Relaxed structures from a DFT study of interstitial H in amorphous In-Ga-Zn oxide (In:Ga:Zn = 10:1:1)

They can include metastable forms and reference structures, such as a clean host or a free molecule. Learned potentials proposed many of the starting structures, and made any amorphous part.

A periodic cell (Ga6HIn60O105Zn6, charge +1), relaxed in HSE06:
178
Lattice="13.4252 0 0 0 13.4252 0 0 0 13.4252" pbc="T T T"
O 6.941 5.821 0.03
O 6.278 10.225 0.052
In 10.397 3.288 0.237
O 11.451 12.421 0.183
O 5.792 0.311 0.28
O 12.352 3.939 0.341
In 0.388 2.423 0.462
O 1.92 0.477 0.65
O 0.814 6.359 0.601
In 9.052 6.045 0.76
O 2.879 9.235 0.81
O 9.917 1.387 0.856
In 2.724 7.158 0.992
O 11.06 6.833 1.095
In 3.925 13.188 1.144
In 6.163 2.277 1.312
O 3.916 5.454 1.421
O 0.953 11.209 1.385
In 3.04 3.631 1.451
In 12.346 10.784 1.496
In 7.238 12.737 1.525
H 13.392 8.292 1.625
O 4.159 1.983 1.692
O 9.395 4.258 1.809
In 12.869 5.334 1.753
In 5.895 5.956 1.816
O 10.548 9.728 1.81
In 11.186 0.266 1.994
O 13.039 1.344 2.09
O 1.088 3.765 2.083
In 5.639 9.82 2.072
O 13.112 8.832 2.38
O 5.502 11.925 2.363
O 5.297 7.772 2.491
O 7.243 1.156 2.628
O 6.267 4.002 2.616
O 8.962 12.407 2.644
In 0.985 13.143 2.566
O 7.927 6.333 2.724
In 2.217 10.019 2.708
O 2.87 12.225 2.797
In 11.211 7.905 2.863
O 2.314 7.652 3.008
O 7.492 9.545 3.019
O 12.391 12.273 2.975
In 9.319 10.502 3.421
In 8.21 4.277 3.479
O 12.613 6.441 3.506
Ga 7.93 7.893 3.704
O 4.154 9.861 3.692
In 0.376 2.714 3.764
O 11.985 3.717 3.79
O 1.742 1.216 3.929
In 8.594 0.655 4.039
O 10.644 0.872 3.97
O 9.699 8.402 4.111
Zn 5.285 3.967 4.336
In 4.017 7.791 4.274
In 0.737 7.738 4.411
In 4.209 11.957 4.392
O 1.177 9.734 4.492
O 4.609 5.812 4.845
O 8.862 2.803 4.909
O 4.612 0.562 5.039
Zn 10.902 2.596 4.954
O 3.678 3.269 4.978
O 0.972 4.316 5
O 10.259 11.379 5.022
In 11.692 12.815 5.07
Ga 3.071 1.544 5.185
O 6.954 4.571 5.282
In 12.527 5.147 5.292
O 7.282 7.601 5.379
O 0.195 12.5 5.448
In 2.746 5.043 5.652
O 2.38 7.166 5.692
O 8.018 13.316 5.821
O 5.578 11.518 5.898
O 2.822 11.83 6.025
O 13.165 6.94 6.071
O 8.115 9.997 6.116
O 12.244 1.44 6.151
O 4.734 8.129 6.343
In 6.152 9.614 6.349
In 1.019 10.743 6.295
Ga 7.864 3.414 6.427
In 6.029 6.266 6.406
In 6.099 0.236 6.466
O 11.135 4.135 6.491
O 10.496 7.034 6.574
In 9.054 11.686 6.727
O 2.078 1.566 6.763
In 8.887 8.248 6.814
O 12.701 9.62 6.898
In 0.47 0.318 7.088
Ga 12.055 7.962 7.143
O 6.768 2.181 7.245
O 8.576 4.595 7.631
In 2.839 7.894 7.575
O 10.826 12.383 7.624
O 2.703 5.108 7.736
In 3.904 11.345 7.692
In 12.004 2.737 7.802
O 0.154 4.107 7.866
O 2.314 9.85 7.941
In 10.448 5.512 7.987
O 7.16 7.504 8.006
O 0.351 11.95 8.121
O 5.725 4.955 8.171
O 10.127 9.34 8.219
Zn 11.887 10.846 8.168
O 5.204 13 8.199
In 1.904 3.028 8.252
O 5.631 10.146 8.381
O 8.207 12.116 8.613
O 12.246 7 8.745
O 0.146 1.599 8.891
O 3.754 2.431 8.929
O 10.639 1.702 9.016
In 5.888 2.862 9.043
In 0.556 5.679 9.046
In 7.57 5.708 9.151
O 4.165 7.354 9.199
Zn 6.449 11.804 9.241
O 1.503 7.497 9.335
In 9.768 13.234 9.256
In 3.975 5.26 9.412
O 3.093 12.021 9.54
O 11.003 4.258 9.609
In 5.974 8.476 9.622
In 3.963 0.45 9.712
O 9.447 6.581 9.657
In 1.29 11.037 9.717
O 12.61 10.222 9.975
In 9.677 8.746 10.102
O 7.609 3.783 10.184
O 5.79 1.237 10.312
O 2.047 4.488 10.261
In 9.473 2.888 10.371
In 13.121 8.227 10.447
In 12.33 1.355 10.55
O 6.469 6.47 10.781
O 7.674 9.051 10.782
O 11.229 12.963 10.797
O 8.703 0.861 10.876
O 4.786 4.027 10.892
In 3.031 8.106 10.866
In 11.011 5.781 11.076
O 13.17 6.033 11.064
O 4.681 9.316 11.164
O 1.48 9.422 11.231
O 6.285 11.815 11.201
Zn 3.126 2.995 11.317
O 11.19 7.861 11.347
O 2.906 1.081 11.362
O 9.946 10.282 11.743
O 0.816 12.024 11.702
O 10.848 2.234 11.818
In 12.02 11.286 11.76
In 6.842 0.606 11.905
In 6.529 4.461 11.929
O 0.151 1.365 12.138
Zn 7.359 7.479 12.138
In 1.336 5.36 12.224
In 7.924 10.691 12.172
Ga 5.003 10.812 12.194
Ga 1.594 0.205 12.258
O 2.948 6.688 12.304
O 9.704 4.888 12.422
In 10.018 0.235 12.533
O 6.982 2.681 12.899
O 3.596 11.728 12.932
O 2.086 3.534 12.97
In 1.791 10.554 13.005
O 12.534 9.742 13.065
O 8.242 12.595 13.051
In 10.675 8.716 13.242
O 8.755 7.935 13.315

A periodic cell (Ga6HIn60O105Zn6, charge -1), relaxed in r2SCAN:
178
Lattice="13.4252 0 0 0 13.4252 0 0 0 13.4252" pbc="T T T"
In 10.208 3.228 0.223
O 11.441 12.382 0.24
O 5.703 0.45 0.34
O 12.185 3.971 0.323
In 0.323 2.589 0.448
O 0.759 6.366 0.38
O 2.112 0.414 0.707
In 9.019 6.048 0.756
O 3.132 9.298 0.812
O 9.882 1.309 0.927
In 2.584 7.234 0.895
O 11.004 6.87 1.12
In 3.968 12.896 1.107
In 6.301 2.378 1.182
In 3.153 3.732 1.376
O 0.975 11.127 1.436
In 12.808 5.465 1.624
O 3.787 5.675 1.607
In 7.22 12.774 1.569
In 5.828 5.895 1.732
In 12.362 10.629 1.718
O 9.308 4.223 1.816
O 10.426 9.721 1.773
In 11.253 0.266 2.012
O 13.112 1.363 2.049
O 1.061 3.898 2.009
In 5.52 9.778 1.959
O 5.467 11.899 2.276
H 3.803 2.421 2.362
O 6.218 3.979 2.648
In 1.027 13.171 2.6
O 7.143 1.198 2.665
O 7.894 6.309 2.661
O 5.563 7.734 2.67
O 8.911 12.43 2.713
In 2.242 10.006 2.759
O 2.193 7.799 2.897
O 7.412 9.658 2.88
O 2.866 12.183 2.87
In 11.101 7.911 2.977
O 12.461 12.307 3.012
O 12.78 9.09 3.111
In 9.244 10.479 3.422
In 8.173 4.307 3.516
O 12.55 6.394 3.465
Ga 7.575 7.928 3.506
In 0.407 2.782 3.682
O 4.227 9.844 3.7
O 11.941 3.64 3.834
In 8.585 0.704 4.046
O 10.657 0.84 4.002
O 1.749 1.24 3.989
O 9.438 8.348 4.113
In 3.922 7.758 4.233
Zn 5.219 3.942 4.343
In 0.583 7.901 4.404
In 4.118 11.933 4.516
O 1.56 9.737 4.695
O 4.554 5.784 4.812
O 8.856 2.785 4.929
Zn 10.929 2.539 5.04
O 0.935 4.312 4.991
O 10.294 11.286 5.009
O 4.577 0.563 5.071
In 11.695 12.77 5.111
O 3.722 3.258 5.236
In 12.477 5.167 5.249
Ga 3.03 1.554 5.321
O 6.935 4.567 5.305
O 7.079 7.668 5.258
O 2.284 7.158 5.532
O 0.212 12.459 5.489
In 2.679 5.046 5.676
O 8.025 13.3 5.837
O 5.569 11.509 5.926
O 13.107 6.963 6.093
O 8.086 9.995 6.072
O 2.825 11.971 6.215
O 12.165 1.356 6.268
O 4.635 8.112 6.335
In 6.114 9.554 6.269
Ga 7.847 3.387 6.44
In 5.952 6.263 6.391
O 10.475 6.913 6.446
In 1.07 10.746 6.398
In 6.087 0.222 6.491
O 11.158 4.098 6.527
In 8.884 8.164 6.473
In 9.076 11.646 6.697
O 1.985 1.586 6.849
O 12.771 9.587 6.933
In 0.436 0.289 7.132
Ga 11.935 7.986 7.169
O 6.786 2.137 7.28
In 2.771 7.819 7.496
O 10.884 12.31 7.592
O 8.588 4.507 7.674
O 2.651 5.555 7.706
In 3.961 11.292 7.794
In 12.011 2.737 7.884
O 0.252 4.003 7.859
O 7.205 7.43 7.884
In 10.444 5.492 7.993
O 2.359 9.816 8.011
O 5.689 4.935 8.123
O 10.282 9.138 8.069
Zn 11.948 10.802 8.2
O 0.35 11.936 8.211
O 5.702 10.104 8.341
O 5.316 12.963 8.299
In 1.863 2.853 8.572
O 8.326 11.918 8.649
O 3.827 2.285 8.742
O 12.178 6.914 8.711
In 0.582 5.712 8.887
O 0.155 1.536 9.02
In 5.859 2.86 9.048
O 10.662 1.619 9.06
In 7.548 5.661 9.141
O 4.162 7.383 9.153
Zn 6.553 11.697 9.241
In 9.848 13.122 9.27
In 3.955 5.299 9.378
O 1.43 7.561 9.361
O 10.996 4.168 9.61
In 6.016 8.411 9.552
O 3.149 11.97 9.647
O 9.442 6.522 9.672
In 4.007 0.42 9.763
In 1.309 11.009 9.791
In 9.716 8.695 10.006
O 12.612 10.185 10.033
O 2.037 4.5 10.108
O 7.582 3.746 10.209
In 9.425 2.8 10.373
O 5.711 1.354 10.526
In 13.112 8.168 10.492
In 12.32 1.309 10.65
O 4.83 4.005 10.737
O 6.422 6.539 10.685
O 7.734 9.063 10.681
O 8.721 0.709 10.831
In 3.038 8.118 10.793
O 11.275 12.894 10.846
O 13.165 5.96 10.989
O 4.696 9.323 11.05
In 11.028 5.711 11.083
O 6.326 11.812 11.189
O 1.486 9.399 11.306
O 2.884 1.125 11.362
O 11.179 7.823 11.356
O 9.987 10.263 11.739
O 0.843 12.029 11.769
In 6.9 0.52 11.928
O 10.793 2.168 11.858
Zn 3.673 2.828 11.856
In 12.061 11.246 11.875
Zn 7.402 7.369 12.046
In 6.471 4.197 12.052
In 1.406 5.3 12.066
Ga 5.016 10.77 12.091
O 2.994 6.673 12.236
In 7.955 10.584 12.198
Ga 1.633 0.221 12.33
O 0.129 1.306 12.274
O 9.66 4.902 12.418
In 10.004 0.16 12.58
O 3.609 11.693 12.82
O 7.553 2.517 12.894
O 2.081 3.516 12.941
In 1.8 10.515 13.049
O 8.196 12.531 13.103
O 12.57 9.694 13.19
O 8.691 7.955 13.266
In 10.666 8.699 13.262
O 4.89 3.393 13.41
O 6.936 5.756 13.395
O 6.236 10.16 13.403

A periodic cell (Ga6HIn60O105Zn6, charge -1), relaxed in HSE06:
178
Lattice="13.4252 0 0 0 13.4252 0 0 0 13.4252" pbc="T T T"
In 10.229 3.244 0.232
O 11.431 12.418 0.223
O 5.692 0.466 0.335
O 12.191 3.972 0.347
In 0.332 2.616 0.422
O 0.771 6.365 0.363
O 2.148 0.388 0.685
In 9.028 6.045 0.765
O 3.038 9.277 0.784
O 9.913 1.33 0.923
In 2.581 7.231 0.888
O 11.013 6.878 1.123
In 3.987 12.855 1.083
In 6.274 2.394 1.167
In 3.16 3.765 1.342
O 0.988 11.141 1.434
In 12.823 5.487 1.596
O 3.81 5.691 1.562
In 7.218 12.812 1.556
In 5.843 5.923 1.749
In 12.39 10.628 1.726
O 9.303 4.228 1.814
O 10.457 9.74 1.775
In 11.312 0.304 1.976
O 13.162 1.37 2.008
O 1.076 3.911 1.984
In 5.6 9.769 2.011
O 5.5 11.873 2.212
H 3.791 2.471 2.356
O 7.167 1.234 2.634
O 6.208 3.993 2.636
In 1.069 13.181 2.557
O 7.907 6.308 2.685
O 5.546 7.736 2.684
In 2.254 9.998 2.738
O 8.863 12.417 2.718
O 2.218 7.786 2.902
O 7.448 9.619 2.949
O 2.894 12.186 2.861
In 11.133 7.907 2.969
O 12.489 12.329 2.982
O 12.81 9.064 3.072
O 12.559 6.37 3.439
In 9.273 10.486 3.404
In 8.159 4.288 3.503
In 0.455 2.798 3.65
Ga 7.691 7.907 3.588
O 4.219 9.851 3.679
O 11.983 3.593 3.857
In 8.592 0.702 4.017
O 10.661 0.832 3.961
O 1.738 1.232 3.992
O 9.508 8.369 4.108
In 3.938 7.763 4.231
Zn 5.207 3.944 4.347
In 0.613 7.894 4.374
In 4.073 11.916 4.546
O 1.529 9.754 4.665
O 4.559 5.788 4.833
O 8.862 2.79 4.923
Zn 10.936 2.517 5.045
O 0.966 4.316 4.977
O 10.26 11.336 5.001
In 11.701 12.766 5.049
O 4.54 0.541 5.105
O 3.704 3.253 5.241
In 12.506 5.139 5.22
Ga 3.007 1.552 5.339
O 6.932 4.552 5.292
O 7.156 7.653 5.322
O 2.303 7.176 5.537
O 0.174 12.44 5.523
In 2.692 5.059 5.679
O 7.986 13.32 5.79
O 5.558 11.494 5.908
O 13.097 6.953 6.019
O 8.093 10.002 6.16
O 2.805 11.919 6.223
O 12.118 1.337 6.303
O 4.672 8.109 6.322
In 6.123 9.567 6.294
Ga 7.842 3.385 6.434
In 5.979 6.261 6.386
In 1.045 10.721 6.397
In 6.072 0.211 6.491
O 11.191 4.123 6.536
O 10.455 6.96 6.505
In 8.876 8.203 6.652
In 9.046 11.706 6.685
O 1.954 1.544 6.865
O 12.741 9.571 6.937
Ga 11.976 7.945 7.136
In 0.385 0.27 7.152
O 6.774 2.14 7.274
In 2.806 7.814 7.494
O 10.835 12.284 7.64
O 8.579 4.527 7.655
O 2.655 5.57 7.698
In 3.932 11.272 7.806
In 12.002 2.741 7.893
O 0.258 3.984 7.889
O 7.199 7.432 7.937
In 10.439 5.49 7.99
O 2.351 9.788 7.995
O 5.698 4.941 8.115
O 10.236 9.173 8.169
Zn 11.892 10.762 8.214
O 0.333 11.91 8.209
O 5.268 12.946 8.274
O 5.677 10.095 8.358
In 1.847 2.818 8.576
O 8.244 12.073 8.594
O 3.813 2.287 8.746
O 12.214 6.906 8.689
In 0.602 5.694 8.899
O 0.129 1.527 9.031
In 5.858 2.852 9.043
O 10.655 1.63 9.075
In 7.552 5.65 9.155
O 4.161 7.372 9.165
Zn 6.52 11.706 9.249
In 9.825 13.141 9.279
In 3.96 5.29 9.357
O 1.43 7.544 9.37
O 10.977 4.177 9.605
In 6.01 8.401 9.575
O 3.108 11.985 9.624
In 3.993 0.417 9.742
O 9.448 6.516 9.677
In 1.281 11.024 9.798
O 2.055 4.495 10.096
In 9.699 8.678 10.073
O 12.598 10.182 10.056
O 7.589 3.74 10.209
In 9.427 2.803 10.383
In 13.102 8.164 10.446
O 5.724 1.311 10.476
In 12.305 1.295 10.662
O 4.844 3.999 10.711
O 6.439 6.522 10.699
O 7.719 9.057 10.715
In 3.022 8.122 10.785
O 8.723 0.725 10.859
O 11.252 12.896 10.853
O 13.161 5.945 10.978
In 11.028 5.711 11.076
O 4.69 9.294 11.057
O 6.323 11.784 11.209
O 2.891 1.118 11.348
O 1.483 9.416 11.28
O 11.197 7.816 11.364
Zn 3.66 2.836 11.832
O 9.967 10.251 11.773
O 0.836 12.04 11.771
In 6.888 0.541 11.926
O 10.795 2.181 11.86
In 12.034 11.251 11.88
In 6.457 4.216 12.047
In 1.414 5.319 12.042
Zn 7.378 7.379 12.083
Ga 5.029 10.721 12.115
O 2.98 6.685 12.22
In 7.945 10.597 12.211
Ga 1.635 0.229 12.32
O 0.146 1.331 12.257
O 9.693 4.908 12.435
In 9.988 0.177 12.588
O 3.621 11.646 12.822
O 7.508 2.525 12.881
O 2.074 3.54 12.923
In 1.779 10.518 13.033
O 8.18 12.548 13.099
O 12.556 9.724 13.198
O 8.723 7.926 13.271
In 10.677 8.698 13.275
O 4.876 3.398 13.385
O 6.936 5.752 13.412
O 6.253 10.088 13.41

A periodic cell (Ga6HIn60O105Zn6, charge -1), relaxed in r2SCAN:
178
Lattice="13.4252 0 0 0 13.4252 0 0 0 13.4252" pbc="T T T"
O 11.449 12.439 0.147
O 5.83 0.338 0.239
In 10.381 3.309 0.181
O 12.368 3.92 0.306
In 0.415 2.395 0.539
O 1.883 0.44 0.692
In 9.012 6.088 0.664
O 0.797 6.25 0.653
O 9.887 1.399 0.809
O 3.089 9.263 0.822
In 2.639 7.166 0.995
O 10.987 6.884 1.08
In 3.95 13.255 1.143
In 6.251 2.323 1.34
O 0.946 11.084 1.429
In 7.244 12.705 1.481
O 3.861 5.491 1.554
O 4.215 1.99 1.673
O 9.274 4.262 1.659
In 5.867 5.986 1.744
O 10.413 9.711 1.735
In 12.349 10.589 1.683
In 3.014 3.626 1.828
In 12.832 5.237 1.832
In 11.069 0.205 1.995
In 5.499 9.877 1.963
O 12.956 1.299 2.12
O 1.005 3.677 2.237
O 5.43 11.996 2.309
O 7.859 6.506 2.503
O 7.177 1.067 2.646
O 6.389 4.082 2.611
O 5.446 7.814 2.638
O 9.03 12.464 2.593
In 0.904 13.087 2.58
In 2.261 10.02 2.738
O 2.823 12.216 2.809
In 11.088 7.885 2.932
O 7.406 9.766 2.898
O 2.226 7.754 2.972
O 12.316 12.257 2.962
O 12.747 9.111 3.15
In 9.303 10.526 3.39
In 8.371 4.588 3.534
O 12.573 6.436 3.487
Ga 7.596 8.032 3.488
O 11.901 3.775 3.671
O 4.22 9.912 3.716
O 1.727 1.165 3.889
In 0.183 2.562 3.938
O 10.623 0.929 4.042
In 8.55 0.657 4.073
O 9.452 8.41 4.119
Zn 5.303 4.107 4.244
O 3.527 3.407 4.31
In 3.9 7.839 4.307
In 0.56 7.916 4.418
In 4.128 12.028 4.409
H 9.648 5.365 4.472
Zn 10.643 2.814 4.741
O 1.672 9.673 4.712
O 4.666 0.653 4.936
Ga 3.153 1.691 4.931
O 8.682 2.716 4.89
O 4.496 5.84 4.867
O 10.276 11.381 4.994
O 0.807 4.226 5.112
In 11.732 12.846 5.1
In 12.4 5.232 5.248
O 7.031 7.713 5.214
O 0.247 12.335 5.29
O 6.835 4.627 5.356
In 2.613 5.02 5.571
O 2.237 7.114 5.655
O 7.973 13.215 5.837
O 12.703 1.404 5.861
O 5.422 11.518 5.941
O 13.032 7.029 6.088
O 8.066 10.005 6.101
O 2.737 12.187 6.22
In 6.097 9.59 6.268
Ga 7.781 3.406 6.385
O 11.144 3.967 6.424
In 5.918 6.295 6.411
O 4.598 8.159 6.375
In 8.878 8.153 6.411
In 1.064 10.703 6.352
In 6.062 0.251 6.458
O 10.468 6.891 6.509
O 2.282 1.821 6.575
In 9.107 11.624 6.72
In 0.983 0.214 6.772
O 12.768 9.626 6.966
O 6.699 2.166 7.219
Ga 11.893 8.035 7.223
In 2.739 7.853 7.543
O 10.915 12.449 7.497
In 12.204 2.539 7.553
O 8.588 4.464 7.645
O 2.737 5.067 7.687
In 3.943 11.366 7.738
O 0.135 4.093 7.913
In 10.46 5.391 7.939
O 7.148 7.455 7.851
O 10.252 9.183 7.987
O 2.371 9.87 7.963
Zn 12.038 10.989 8.132
O 0.438 12.033 8.079
O 5.699 4.928 8.197
In 1.93 3.033 8.282
O 5.682 10.151 8.337
O 5.287 13 8.252
O 8.381 11.96 8.683
O 0.322 1.534 8.783
O 12.2 7.002 8.781
O 10.784 1.715 8.909
O 3.776 2.388 8.947
In 5.888 2.874 9.037
In 0.487 5.665 9.094
In 7.578 5.704 9.076
O 4.129 7.343 9.164
Zn 6.56 11.767 9.201
In 9.881 13.247 9.21
O 1.476 7.493 9.326
In 3.956 5.247 9.434
In 5.969 8.452 9.536
O 11.036 4.284 9.623
O 9.436 6.588 9.591
O 3.155 12.015 9.621
In 1.308 11.089 9.738
In 4.035 0.448 9.796
In 9.697 8.764 9.937
O 12.648 10.285 9.958
O 7.626 3.787 10.158
O 5.849 1.282 10.344
In 9.535 2.906 10.289
O 2.045 4.465 10.294
In 12.445 1.411 10.462
In 13.13 8.26 10.456
O 7.7 9.094 10.635
O 6.434 6.521 10.665
O 11.354 12.989 10.728
O 8.772 0.878 10.776
O 4.778 4.026 10.944
In 3.041 8.097 10.857
In 10.996 5.837 11.034
O 13.174 6.058 11.11
O 4.692 9.335 11.114
O 6.306 11.842 11.143
O 11.177 7.919 11.287
O 1.494 9.428 11.252
O 2.995 1.084 11.468
Zn 3.169 3.006 11.496
O 9.984 10.316 11.629
O 0.846 12.03 11.734
O 10.908 2.245 11.757
In 12.044 11.304 11.818
In 6.93 0.618 11.902
In 6.577 4.423 11.909
Zn 7.36 7.487 12.003
O 0.22 1.426 12.109
In 7.961 10.683 12.102
Ga 5.007 10.857 12.124
Ga 1.618 0.216 12.281
O 9.664 4.908 12.333
In 1.312 5.286 12.288
O 2.905 6.692 12.32
In 10.096 0.265 12.47
O 7.1 2.675 12.905
O 3.607 11.766 12.908
In 1.839 10.544 13.035
O 8.291 12.602 12.991
O 2.148 3.526 13.134
O 12.547 9.726 13.124
O 8.708 7.995 13.178
In 10.663 8.723 13.215
O 6.869 5.88 13.344
O 6.28 10.29 13.418

A periodic cell (Ga6HIn60O105Zn6, charge -1), relaxed in HSE06:
178
Lattice="13.4252 0 0 0 13.4252 0 0 0 13.4252" pbc="T T T"
In 10.361 3.317 0.226
O 11.425 12.461 0.158
O 5.824 0.351 0.257
O 12.314 4.02 0.274
In 0.328 2.506 0.399
O 0.968 6.375 0.513
O 1.979 0.435 0.654
In 9.012 6.081 0.674
O 9.894 1.41 0.848
O 3.002 9.3 0.797
In 2.872 7.204 0.992
O 11.046 6.881 1.059
In 3.982 13.19 1.137
In 6.244 2.343 1.362
In 3.023 3.584 1.427
O 3.934 5.385 1.375
O 0.96 11.138 1.418
In 7.236 12.729 1.498
In 12.886 5.509 1.563
O 4.221 2 1.691
O 9.256 4.286 1.673
O 10.451 9.727 1.748
In 12.384 10.612 1.7
In 5.894 5.946 1.787
In 11.165 0.245 1.961
O 13.027 1.347 1.989
O 1.065 3.779 2.02
In 5.569 9.801 1.973
O 5.467 11.911 2.246
O 5.047 7.76 2.262
In 0.982 13.149 2.496
O 7.829 6.512 2.55
O 8.966 12.427 2.614
O 7.176 1.088 2.652
O 6.415 4.059 2.665
In 2.266 10.023 2.718
O 2.863 12.222 2.807
O 2.233 7.723 2.948
In 11.158 7.886 2.914
O 7.419 9.607 2.967
O 12.412 12.304 2.953
O 12.818 9.066 3.055
O 12.606 6.372 3.391
In 9.295 10.523 3.38
In 8.438 4.544 3.596
Ga 7.882 7.962 3.648
In 0.326 2.719 3.687
O 4.236 9.864 3.704
O 11.912 3.61 3.795
O 10.634 0.851 3.949
O 1.714 1.228 3.866
In 8.575 0.687 4.043
O 9.615 8.451 4.125
Zn 5.325 3.998 4.296
In 3.908 7.813 4.253
In 0.613 7.882 4.347
H 9.682 5.464 4.438
In 4.123 11.959 4.439
O 1.571 9.708 4.657
O 4.568 5.85 4.768
O 3.667 3.298 4.854
O 4.589 0.574 5.007
Zn 10.835 2.568 4.997
O 8.808 2.713 4.962
O 0.905 4.262 5.005
O 10.242 11.383 5.002
In 11.689 12.811 5.047
Ga 3.057 1.579 5.102
In 12.444 5.148 5.155
O 7.144 7.692 5.294
O 6.894 4.594 5.364
O 0.183 12.462 5.449
In 2.692 5.04 5.568
O 2.285 7.128 5.653
O 7.977 13.278 5.799
O 13.046 6.963 5.948
O 5.532 11.523 5.884
O 8.08 10.023 6.129
O 2.798 11.957 6.127
O 12.225 1.387 6.164
In 6.108 9.601 6.231
O 4.66 8.132 6.323
In 1.039 10.755 6.336
In 6.07 0.24 6.445
Ga 7.832 3.392 6.423
In 5.978 6.277 6.365
O 11.178 4.126 6.505
O 10.455 7.049 6.596
O 2.074 1.598 6.688
In 9.056 11.695 6.719
In 8.866 8.269 6.753
O 12.737 9.611 6.935
In 0.501 0.308 7.058
Ga 12.034 7.963 7.122
O 6.72 2.163 7.246
In 2.794 7.897 7.509
O 10.833 12.376 7.619
O 8.6 4.504 7.671
O 2.756 5.055 7.667
In 3.919 11.33 7.721
In 12.043 2.722 7.785
O 0.184 4.09 7.911
O 7.164 7.468 7.924
In 10.443 5.489 7.957
O 2.329 9.853 7.966
O 0.357 11.964 8.141
In 1.946 3.036 8.185
O 5.729 4.947 8.164
O 10.137 9.354 8.192
Zn 11.886 10.84 8.185
O 5.22 12.991 8.204
O 5.661 10.138 8.312
O 8.237 12.127 8.619
O 12.261 7.005 8.725
O 0.177 1.574 8.873
O 3.74 2.396 8.945
O 10.667 1.717 9.021
In 5.881 2.871 9.04
In 0.545 5.677 9.058
In 7.58 5.699 9.113
O 4.153 7.373 9.126
Zn 6.479 11.78 9.209
O 1.505 7.499 9.303
In 9.796 13.247 9.253
In 3.995 5.293 9.375
In 5.984 8.468 9.543
O 11.039 4.278 9.603
O 9.453 6.588 9.627
O 3.113 12 9.578
In 3.994 0.425 9.731
In 1.284 11.06 9.746
O 12.618 10.244 10.01
In 9.688 8.751 10.078
O 7.615 3.79 10.186
O 2.1 4.546 10.241
O 5.803 1.255 10.316
In 9.506 2.928 10.374
In 13.135 8.24 10.429
In 12.355 1.342 10.534
O 6.441 6.515 10.689
O 7.675 9.082 10.704
In 3.051 8.137 10.806
O 11.259 12.958 10.78
O 8.725 0.894 10.866
O 4.8 4.029 10.852
In 11.035 5.806 11.053
O 13.211 6.056 11.069
O 4.69 9.353 11.069
O 1.486 9.419 11.239
O 6.293 11.834 11.162
Zn 3.148 2.986 11.27
O 11.212 7.881 11.327
O 2.936 1.073 11.37
O 9.956 10.292 11.712
O 0.831 12.027 11.732
O 10.884 2.243 11.816
In 12.027 11.304 11.838
In 6.867 0.636 11.905
In 6.529 4.46 11.908
O 0.186 1.367 12.121
Zn 7.298 7.514 12.079
In 7.933 10.698 12.128
Ga 5.005 10.825 12.134
In 1.47 5.405 12.172
Ga 1.628 0.205 12.275
O 9.692 4.889 12.337
O 3.081 6.737 12.266
In 10.028 0.257 12.52
O 7 2.706 12.906
O 2.098 3.523 12.92
O 3.608 11.746 12.885
In 1.81 10.548 13.021
O 8.247 12.596 13.019
O 12.539 9.761 13.15
O 8.76 7.939 13.183
In 10.676 8.741 13.238
O 6.887 5.87 13.369
O 6.279 10.183 13.39
